Relaxed surfaces of SnCa3Se4 (R-3m)

Miller indices refer to the conventional cell with roughly a = 4.2 Å, c = 41.1 Å. A slab's termination, or an adsorbate's site, needn't be the most stable one. Unless it was free, the lattice is the bulk crystal's, which may come from another functional.

A (0001) slab (3 Ca, 4 Se and 1 Sn atoms), relaxed in r2SCAN+rVV10 with the first 4 atoms held:
8
Lattice="4.1925 0 0 -2.0963 3.6309 0 0 0 27.0183" pbc="T T F"
Ca 0 2.421 11.012
Se 0 0 12.712
Ca 2.096 1.21 14.413
Se 0 2.421 16.113
Sn 0 0 7.693
Se 2.096 1.21 9.14
Ca 0 0 17.929
Se 2.096 1.21 19.608

A (0001) slab (3 Ca, 4 Se and 1 Sn atoms), relaxed in r2SCAN+rVV10 with the first 4 atoms held:
8
Lattice="4.1925 0 0 -2.0963 3.6309 0 0 0 27.0183" pbc="T T F"
Ca 0 2.421 11.012
Se 0 0 12.712
Ca 2.096 1.21 14.413
Se 0 2.421 16.113
Sn 0 0 7.423
Se 2.096 1.21 9.172
Ca 0 0 17.919
Se 2.096 1.21 19.575

A (01-18) slab (12 Ca, 16 Se and 4 Sn atoms), relaxed in r2SCAN+rVV10:
32
Lattice="4.1925 0 0 0 16.8621 0 0 0 24.0311" pbc="T T F"
Se 0 0.052 7.529
Se 0 4.2 7.536
Ca 2.096 2.124 7.596
Sn 2.096 6.56 7.619
Se 0 8.669 7.556
Se 0 12.798 7.554
Ca 2.096 10.748 7.683
Ca 2.096 14.87 7.688
Sn 0 4.21 10.306
Se 2.096 2.144 10.446
Se 2.096 6.549 10.391
Ca 0 0.097 10.529
Ca 0 8.625 10.469
Ca 0 12.794 10.529
Se 2.096 10.716 10.56
Se 2.096 14.888 10.597
Se 0 8.595 13.434
Ca 2.096 6.524 13.502
Ca 2.096 10.689 13.502
Se 0 12.767 13.471
Se 0 0.072 13.64
Se 0 4.477 13.585
Ca 2.096 14.859 13.562
Sn 2.096 2.412 13.725
Ca 0 8.613 16.343
Ca 0 12.736 16.348
Sn 0 0.061 16.413
Ca 0 4.498 16.435
Se 2.096 2.421 16.496
Se 2.096 6.569 16.502
Se 2.096 10.686 16.477
Se 2.096 14.814 16.475

A (0 1 -1 11) slab (24 Ca, 32 Se and 8 Sn atoms), relaxed in r2SCAN+rVV10:
64
Lattice="8.3851 0 0 2.0963 19.1787 0 0 0 25.4742" pbc="T T F"
Sn 8.383 0.567 7.611
Se 2.007 2.323 7.836
Se 6.376 2.325 7.842
Ca 4.192 4.258 8.274
Ca 8.385 4.33 8.318
Se 2.118 6.355 8.523
Se 6.267 6.359 8.516
Ca 4.19 8.339 9.02
Ca 8.387 8.33 9.013
Se 2.094 10.399 9.245
Se 6.291 10.4 9.291
Ca 4.196 12.383 9.687
Ca 8.381 12.384 9.689
Se 6.288 14.483 9.69
Se 2.097 14.375 9.845
Sn 4.326 16.609 10.049
Sn 8.254 16.61 10.048
Se 2.095 18.883 10.322
Se 6.29 18.696 10.424
Ca 2.119 1.693 10.67
Ca 6.266 1.695 10.674
Se 4.189 3.747 11.106
Se 8.389 3.758 11.149
Ca 2.094 5.802 11.447
Ca 6.291 5.8 11.443
Se 4.189 7.849 11.864
Se 8.388 7.851 11.857
Ca 6.289 9.848 12.214
Ca 2.096 9.879 12.177
Se 4.21 11.941 12.625
Se 8.367 11.941 12.627
Sn 2.096 14.155 12.641
Sn 6.289 14.121 12.833
Se 4.175 16.335 12.849
Se 8.403 16.335 12.847
Ca 2.096 18.428 13.26
Ca 6.289 18.397 13.297
Se 2.1 1.248 13.61
Se 6.285 1.246 13.618
Ca 4.195 3.295 14.027
Ca 8.383 3.297 14.031
Se 6.285 5.339 14.325
Se 2.099 5.35 14.368
Ca 4.169 7.404 14.805
Ca 8.408 7.402 14.8
Se 2.095 9.579 15.05
Se 6.29 9.393 15.153
Sn 4.059 11.667 15.425
Sn 8.517 11.665 15.426
Se 6.288 13.901 15.629
Se 2.097 13.793 15.784
Ca 4.189 15.893 15.787
Ca 8.389 15.892 15.785
Se 2.094 17.876 16.183
Se 6.291 17.876 16.229
Ca 2.099 0.759 16.454
Ca 6.287 0.767 16.462
Se 4.171 2.742 16.952
Se 8.407 2.738 16.959
Ca 2.097 4.839 17.201
Ca 6.289 4.767 17.157
Se 4.282 6.774 17.638
Se 8.298 6.772 17.632
Sn 6.291 8.53 17.863

A (01-15) slab (24 Ca, 32 Se and 8 Sn atoms), relaxed in r2SCAN+rVV10:
64
Lattice="8.3851 0 0 2.0963 15.0732 0 0 0 28.3216" pbc="T T F"
Sn 2.096 14.583 7.581
Se 4.108 12.835 7.923
Se 8.47 12.833 7.924
Ca 6.287 10.847 8.383
Ca 2.098 10.812 8.484
Se 4.211 8.8 8.722
Se 8.367 8.803 8.721
Ca 2.09 6.823 9.283
Ca 6.294 6.818 9.293
Se 4.191 4.778 9.557
Se 8.386 4.761 9.566
Ca 2.128 2.795 10.075
Ca 6.256 2.794 10.073
Se 8.385 0.717 10.17
Se 4.191 0.723 10.377
Sn 4.283 13.615 10.7
Sn 8.295 13.613 10.701
Se 6.289 11.511 11.155
Se 2.096 11.478 11.274
Ca 4.191 9.436 11.652
Ca 8.387 9.437 11.653
Se 2.097 7.391 12.112
Se 6.288 7.399 12.127
Ca 4.193 5.347 12.493
Ca 8.385 5.348 12.49
Se 2.084 3.295 12.923
Se 6.301 3.292 12.918
Ca 4.193 1.217 13.29
Ca 8.384 1.211 13.297
Se 4.182 14.299 13.795
Se 8.395 14.298 13.795
Sn 2.097 12.143 14.1
Sn 6.288 12.173 14.222
Se 4.203 10.017 14.527
Se 8.375 10.017 14.527
Ca 2.096 8.026 15.032
Ca 6.29 8.032 15.024
Se 4.205 5.948 15.399
Se 8.373 5.95 15.404
Ca 2.096 3.895 15.828
Ca 6.289 3.895 15.831
Se 8.386 1.844 16.194
Se 4.192 1.852 16.21
Ca 4.194 14.879 16.67
Ca 8.384 14.879 16.668
Se 6.289 12.838 17.048
Se 2.096 12.805 17.166
Sn 4.102 10.701 17.621
Sn 8.475 10.703 17.621
Se 2.098 8.519 17.945
Ca 4.161 6.448 18.247
Ca 8.418 6.449 18.248
Se 6.289 8.525 18.152
Se 2.098 4.464 18.765
Se 6.288 4.482 18.755
Ca 4.199 2.42 19.039
Ca 8.38 2.424 19.028
Se 2.078 0.442 19.6
Se 6.307 0.44 19.601
Ca 6.288 13.504 19.838
Ca 2.098 13.468 19.938
Se 4.277 11.481 20.398
Se 8.3 11.482 20.398
Sn 6.289 9.733 20.74
